Relaxed surfaces of Zr6ON2 (Pnnm)

Miller indices refer to the conventional cell with roughly a = 5.2 Å, b = 5.7 Å, c = 9.9 Å. A slab's termination, or an adsorbate's site, needn't be the most stable one. Unless it was free, the lattice is the bulk crystal's, which may come from another functional.

A (101) slab (12 N, 6 O and 36 Zr atoms), relaxed in r2SCAN with the first 18 atoms held:
54
Lattice="5.6616 0 0 0 11.1385 0 0 0 27.9553" pbc="T T F"
Zr 3.764 1.589 12.097
Zr 4.728 7.158 12.097
Zr 0.933 2.991 12.819
Zr 1.898 8.56 12.819
Zr 3.768 4.443 13.655
Zr 4.724 10.012 13.655
N 2.831 2.431 14.002
N 0 8 14.002
Zr 1.898 0.384 14.382
Zr 0.933 5.953 14.382
O 0 3.862 14.757
O 2.831 9.431 14.757
Zr 4.728 1.771 15.132
Zr 3.764 7.34 15.132
N 2.831 5.293 15.512
N 0 10.862 15.512
Zr 1.894 3.281 15.858
Zr 0.937 8.85 15.858
Zr 3.954 3.962 7.682
Zr 4.538 9.531 7.682
Zr 1.887 0.081 8.313
Zr 0.944 5.65 8.313
Zr 4.712 1.323 9.143
Zr 3.78 6.893 9.143
N 2.762 4.823 9.21
N 0.069 10.392 9.21
Zr 1.84 2.825 9.758
Zr 0.991 8.394 9.758
O 2.835 0.76 10.185
O 5.657 6.329 10.185
Zr 4.716 4.214 10.499
Zr 3.776 9.783 10.499
N 5.642 2.174 10.947
N 2.85 7.744 10.947
Zr 0.939 0.12 11.248
Zr 1.891 5.689 11.248
Zr 4.716 4.738 16.715
Zr 3.776 10.307 16.715
Zr 0.952 0.528 17.392
Zr 1.879 6.098 17.392
Zr 3.856 2.015 18.196
Zr 4.637 7.584 18.196
N 2.888 0.062 18.635
N 5.604 5.631 18.635
Zr 0.875 3.54 18.976
Zr 1.955 9.109 18.976
O 0.098 1.449 19.361
O 2.733 7.019 19.361
Zr 3.632 4.788 19.741
Zr 4.86 10.357 19.741
N 2.75 2.86 19.936
N 0.081 8.429 19.936
Zr 1.956 0.949 20.279
Zr 0.875 6.518 20.279

A (013) slab (16 N, 8 O and 48 Zr atoms), relaxed in r2SCAN:
72
Lattice="5.1978 0 0 0 19.635 0 0 0 25.482" pbc="T T F"
Zr 3.79 3.194 7.757
Zr 3.897 6.559 7.754
Zr 3.898 9.763 7.783
Zr 4.006 13.011 7.757
Zr 3.9 16.376 7.754
Zr 3.899 19.581 7.783
N 2.628 1.608 8.398
O 2.708 4.914 8.435
N 5.169 11.426 8.398
O 5.089 14.732 8.435
N 2.697 8.084 8.478
N 5.1 17.902 8.478
Zr 1.338 9.798 9.291
Zr 1.261 19.615 9.291
Zr 1.247 3.221 9.397
Zr 1.363 6.527 9.433
Zr 1.351 13.039 9.397
Zr 1.236 16.345 9.433
Zr 3.863 1.6 10.392
Zr 3.892 4.824 10.424
Zr 3.917 8.144 10.437
Zr 3.933 11.417 10.392
Zr 3.904 14.641 10.424
Zr 3.88 17.962 10.437
N 5.196 3.206 11.338
N 2.587 6.532 11.285
O 2.603 9.772 11.328
N 2.601 13.024 11.338
N 0.012 16.349 11.285
O 5.194 19.589 11.328
Zr 1.262 1.589 12.228
Zr 1.31 4.878 12.197
Zr 1.337 11.407 12.228
Zr 1.289 14.695 12.197
Zr 1.28 8.14 12.288
Zr 1.319 17.957 12.288
Zr 3.878 6.484 13.194
Zr 3.918 16.302 13.194
Zr 3.936 3.217 13.254
Zr 3.909 9.746 13.285
Zr 3.861 13.035 13.254
Zr 3.888 19.564 13.285
N 0.002 1.601 14.144
N 2.597 11.418 14.144
O 0.004 4.852 14.154
N 5.186 8.093 14.197
O 2.595 14.67 14.154
N 2.611 17.91 14.197
Zr 1.318 6.48 15.045
Zr 1.281 16.298 15.045
Zr 1.335 3.207 15.09
Zr 1.293 9.8 15.058
Zr 1.264 13.024 15.09
Zr 1.306 19.618 15.058
Zr 3.962 8.097 16.049
Zr 3.834 17.915 16.049
Zr 3.95 1.585 16.085
Zr 3.846 11.403 16.085
Zr 3.937 4.826 16.191
Zr 3.86 14.644 16.191
N 0.098 6.54 17.004
O 0.109 9.71 17.047
N 2.501 16.358 17.004
O 2.49 19.528 17.047
N 2.57 3.198 17.084
N 0.029 13.016 17.084
Zr 1.408 1.613 17.725
Zr 1.299 4.861 17.699
Zr 1.298 8.065 17.728
Zr 1.191 11.431 17.725
Zr 1.3 14.678 17.699
Zr 1.301 17.883 17.728

A (120) slab (40 N, 20 O and 120 Zr atoms), relaxed in r2SCAN:
180
Lattice="11.8372 0 0 0 19.7028 0 0 0 27.4301" pbc="T T F"
O 0.919 14.777 7.815
N 6.65 12.997 8.081
N 6.65 16.557 8.081
Zr 4.714 0.036 8.625
O 9.176 0.05 8.632
Zr 10.813 4.926 8.623
Zr 4.714 9.815 8.625
O 9.176 9.802 8.632
N 3.257 11.437 8.636
Zr 4.697 13.096 8.613
Zr 10.836 14.777 8.601
Zr 4.697 16.458 8.613
N 3.257 18.117 8.636
N 3.277 1.599 8.677
Zr 10.694 1.682 8.688
Zr 4.769 3.249 8.681
Zr 4.769 6.603 8.681
Zr 10.694 8.17 8.688
N 3.277 8.253 8.677
Zr 10.705 11.445 8.723
Zr 10.705 18.109 8.723
Zr 7.494 14.777 8.8
Zr 1.614 13.116 8.915
Zr 1.614 16.438 8.915
Zr 1.669 0.019 9.008
Zr 7.541 1.663 9.023
Zr 1.637 3.198 9.015
Zr 1.637 6.653 9.015
Zr 7.541 8.189 9.023
Zr 1.669 9.833 9.008
Zr 7.621 11.42 8.961
Zr 7.621 18.134 8.961
Zr 7.588 4.926 9.06
N 11.419 13.187 9.939
N 11.419 16.368 9.939
N 11.41 3.331 9.98
O 5.514 4.926 9.997
N 11.41 6.52 9.98
O 5.489 14.777 9.975
Zr 9.342 0.006 11.035
Zr 9.353 3.243 11.027
Zr 9.353 6.609 11.027
Zr 9.342 9.845 11.035
Zr 9.346 13.083 10.992
Zr 3.415 14.777 11.04
Zr 9.346 16.471 10.992
Zr 3.452 1.703 11.069
Zr 3.493 4.926 11.059
Zr 3.452 8.149 11.069
Zr 3.461 11.556 11.053
Zr 3.461 17.998 11.053
N 7.751 1.618 11.236
N 7.751 8.234 11.236
O 1.834 9.864 11.198
N 7.757 11.476 11.226
N 7.757 18.078 11.226
O 1.834 19.69 11.198
Zr 0.256 1.672 11.418
Zr 6.186 3.259 11.439
Zr 0.245 4.926 11.413
Zr 6.186 6.592 11.439
Zr 0.256 8.179 11.418
Zr 6.209 9.862 11.435
Zr 0.263 11.539 11.424
Zr 0.223 14.777 11.448
Zr 0.263 18.015 11.424
Zr 6.209 19.692 11.435
Zr 6.162 13.11 11.47
Zr 6.162 16.444 11.47
N 4.125 3.318 12.509
O 10.06 4.926 12.467
N 4.125 6.534 12.509
N 4.122 13.18 12.481
O 10.037 14.777 12.463
N 4.122 16.375 12.481
Zr 8.023 1.667 13.51
Zr 2.086 3.247 13.521
Zr 8.048 4.926 13.527
Zr 2.086 6.605 13.521
Zr 8.023 8.184 13.51
Zr 2.05 9.855 13.488
Zr 8.014 11.516 13.502
Zr 2.083 13.105 13.52
Zr 8.031 14.777 13.514
Zr 2.083 16.449 13.52
Zr 8.014 18.038 13.502
Zr 2.05 19.699 13.488
O 6.422 0 13.715
N 0.506 1.61 13.718
N 0.506 8.242 13.718
O 6.422 9.851 13.715
N 0.5 11.461 13.712
N 0.5 18.093 13.712
Zr 10.793 0.004 13.942
Zr 4.829 1.664 13.928
Zr 10.76 3.254 13.91
Zr 4.812 4.926 13.916
Zr 10.76 6.598 13.91
Zr 4.829 8.187 13.928
Zr 10.793 9.848 13.942
Zr 4.82 11.518 13.92
Zr 10.757 13.098 13.909
Zr 4.795 14.777 13.903
Zr 10.757 16.456 13.909
Zr 4.82 18.036 13.92
N 8.721 3.328 14.949
N 8.721 6.523 14.949
N 8.718 13.169 14.921
N 8.718 16.385 14.921
O 2.806 4.926 14.967
O 2.783 14.777 14.963
Zr 6.634 0.011 15.995
Zr 0.743 1.687 16.006
Zr 6.681 3.259 15.96
Zr 0.783 4.926 15.982
Zr 6.681 6.593 15.96
Zr 0.743 8.164 16.006
Zr 6.634 9.84 15.995
Zr 0.75 11.524 16.012
Zr 6.657 13.111 15.991
Zr 0.761 14.777 16.017
Zr 6.657 16.444 15.991
Zr 0.75 18.031 16.012
O 11.009 0.013 16.232
N 5.086 1.625 16.204
N 5.086 8.227 16.204
O 11.009 9.838 16.232
N 5.092 11.469 16.194
N 5.092 18.085 16.194
Zr 9.382 1.705 16.377
Zr 3.497 3.232 16.438
Zr 9.428 4.926 16.39
Zr 3.497 6.62 16.438
Zr 9.382 8.146 16.377
Zr 3.501 9.857 16.395
Zr 9.391 11.554 16.361
Zr 3.49 13.094 16.404
Zr 9.35 14.777 16.371
Zr 3.49 16.46 16.404
Zr 9.391 18 16.361
Zr 3.501 19.697 16.395
O 7.329 14.777 17.433
N 1.425 3.335 17.491
O 7.354 4.926 17.455
N 1.425 6.516 17.491
N 1.434 13.183 17.45
N 1.434 16.371 17.45
Zr 11.174 9.87 18.422
Zr 5.302 11.514 18.407
Zr 11.206 13.05 18.415
Zr 5.255 14.777 18.37
Zr 11.206 16.504 18.415
Zr 5.302 18.04 18.407
Zr 11.174 19.684 18.422
Zr 5.222 1.569 18.469
Zr 11.229 3.265 18.515
Zr 11.229 6.586 18.515
Zr 5.222 8.283 18.469
Zr 5.349 4.926 18.63
Zr 2.138 1.594 18.707
Zr 2.138 8.258 18.707
Zr 2.149 11.533 18.742
Zr 8.074 13.1 18.749
Zr 8.074 16.454 18.749
Zr 2.149 18.021 18.742
N 9.586 1.586 18.794
Zr 8.146 3.245 18.817
Zr 2.007 4.926 18.829
Zr 8.146 6.606 18.817
N 9.586 8.266 18.794
O 3.667 9.901 18.798
Zr 8.129 9.887 18.805
N 9.566 11.45 18.753
Zr 2.03 14.777 18.808
N 9.566 18.104 18.753
O 3.667 19.653 18.798
Zr 8.129 19.667 18.805
N 6.193 3.145 19.349
N 6.193 6.706 19.349
O 0.087 4.926 19.615

A (113) slab (40 N, 20 O and 120 Zr atoms), relaxed in r2SCAN:
180
Lattice="15.3714 0 0 -4.8259 15.1325 0 0 0 27.4992" pbc="T T F"
O 3.464 2.883 7.825
N 9.037 5.423 7.887
N 13.168 0.258 8.471
Zr 2.026 1.57 8.595
O 6.719 11.905 8.619
Zr 6.796 14.113 8.596
Zr 9.562 1.517 8.714
Zr -0.097 4.126 8.716
Zr 7.629 4.176 8.651
Zr 5.407 6.73 8.679
Zr 13.171 6.681 8.673
Zr 3.31 9.162 8.696
Zr 11.02 9.186 8.716
N 1.11 9.456 8.668
N 8.807 9.475 8.669
Zr 1.255 11.621 8.684
Zr 8.924 11.604 8.677
O -0.936 11.944 8.688
Zr -0.8 14.159 8.709
N 4.62 14.416 8.685
N -2.948 14.455 8.703
Zr 8.571 7.204 8.937
Zr 5.042 2.11 8.985
Zr 12.813 2.183 9.004
Zr 3.026 4.564 8.973
Zr 10.647 4.671 8.95
Zr 0.85 7.25 9.036
Zr 6.531 9.624 9.047
Zr 2.438 14.644 9
Zr 10.19 14.654 8.977
Zr -1.138 9.62 9.068
Zr -3.153 12.195 9.055
Zr 4.489 12.186 9.067
N 1.476 3.321 9.981
N 9.114 3.366 9.959
O -0.642 5.824 10.024
O 7.062 5.833 9.998
N 4.954 8.319 10.033
N 12.632 8.313 10.026
Zr -0.104 2.015 11.021
Zr 7.567 2 11.046
Zr 5.438 4.483 11.034
Zr 13.152 4.498 11.092
Zr 3.407 7.049 11.089
Zr 11.068 7.028 11.053
Zr 1.272 9.528 11.068
Zr 8.955 9.526 11.064
Zr -0.784 12.026 11.11
Zr 6.895 12.041 11.088
Zr -2.856 14.56 11.072
Zr 4.8 14.576 11.074
N 5.3 2.187 11.243
N 12.973 2.206 11.238
N -3.067 12.311 11.216
N 4.609 12.317 11.225
O 2.532 14.836 11.245
O 10.22 14.825 11.206
Zr 3.009 2.486 11.449
Zr 10.683 2.509 11.414
Zr 4.421 10.042 11.433
Zr 12.098 10.044 11.435
Zr 0.916 4.972 11.499
Zr -1.203 7.498 11.472
Zr 6.501 7.494 11.481
Zr 2.315 12.527 11.472
Zr 10.013 12.51 11.465
Zr 0.296 15.11 11.492
Zr 7.974 15.117 11.461
Zr 8.601 4.977 11.557
N 4.957 6.208 12.498
N 12.619 6.221 12.513
O 2.856 8.718 12.52
O 10.541 8.699 12.527
N 0.782 11.211 12.532
N 8.463 11.207 12.516
Zr 5.443 2.348 13.52
Zr 13.12 2.344 13.505
Zr 3.386 4.901 13.523
Zr 11.076 4.897 13.549
Zr -0.77 9.942 13.55
Zr -2.896 12.45 13.496
Zr 4.792 12.454 13.495
Zr 10.426 14.961 13.537
Zr 1.292 7.366 13.581
Zr 8.978 7.373 13.605
Zr 6.92 9.95 13.557
Zr 2.729 14.947 13.554
N 5.269 0.107 13.723
N 12.954 0.102 13.669
O 3.188 2.606 13.75
O 10.873 2.606 13.75
N 1.106 5.105 13.777
N 8.793 5.11 13.83
Zr -1.18 5.398 13.945
Zr 2.319 10.402 13.95
Zr 10.001 10.395 13.942
Zr 0.257 12.979 13.919
Zr 7.942 12.972 13.894
Zr 2.989 0.311 13.976
Zr 10.671 0.315 13.95
Zr 0.932 2.864 13.979
Zr 8.627 2.868 13.994
Zr 6.495 5.384 13.962
Zr 4.445 7.894 14.003
Zr 12.129 7.89 14.004
N 0.767 9.134 14.968
N 8.458 9.137 14.984
O -1.307 11.626 14.979
O 6.379 11.645 14.972
N -3.408 14.137 15.001
N 4.301 14.123 14.987
Zr 13.145 0.235 15.942
Zr 5.459 0.24 16
Zr 1.254 5.235 16.007
Zr 8.946 5.228 16.039
Zr -0.766 7.818 16.027
Zr 6.908 7.834 16.035
Zr 2.752 12.847 16.027
Zr 10.42 12.85 16.018
Zr 3.366 2.726 16.05
Zr 11.064 2.703 16.085
Zr -2.872 10.302 16.066
Zr 4.823 10.301 16.064
N 1.075 3.025 16.256
N 8.773 3.006 16.261
O -0.983 5.509 16.254
O 6.7 5.519 16.293
N 4.616 8.034 16.284
N 12.311 8.028 16.274
Zr 8.594 0.714 16.407
Zr 4.405 5.785 16.428
Zr 12.12 5.768 16.425
Zr 2.333 8.318 16.389
Zr 10.026 8.304 16.411
Zr 0.277 10.817 16.432
Zr 7.965 10.819 16.435
Zr -1.858 13.295 16.411
Zr 5.852 13.316 16.446
Zr 0.937 0.729 16.465
Zr 6.479 3.197 16.478
Zr 14.179 3.212 16.454
N 12.632 1.846 17.54
N 4.899 1.891 17.518
N -3.404 12.026 17.467
N 4.288 12.031 17.473
O 2.192 14.52 17.475
O 9.858 14.512 17.501
Zr 4.702 8.149 18.444
Zr 12.432 8.159 18.432
Zr 2.687 10.724 18.431
Zr 11.099 0.541 18.549
Zr 3.349 0.648 18.526
Zr 8.934 3.029 18.495
Zr 1.333 3.102 18.514
Zr -0.889 5.701 18.499
Zr 6.73 5.691 18.522
Zr 10.389 10.721 18.452
Zr 0.699 13.095 18.463
Zr 8.35 13.141 18.562
Zr 14.118 1.036 18.848
Zr 6.472 1.086 18.784
Zr 12.184 3.695 18.785
N 4.497 5.89 18.797
N 12.301 5.929 18.814
Zr 2.349 6.186 18.79
O 2.485 8.4 18.811
Zr 0.294 8.723 18.816
Zr 7.996 8.741 18.822
N 0.439 10.888 18.831
N 8.114 10.87 18.83
Zr -1.761 11.183 18.803
Zr 5.901 11.158 18.783
Zr -3.857 13.615 18.82
Zr 3.749 13.663 18.826
Zr 4.349 3.642 18.904
Zr 10.125 6.232 18.903
O 10.202 8.44 18.88
N 8.579 4.954 19.029
N 7.883 14.922 19.612
O 2.911 2.329 19.674
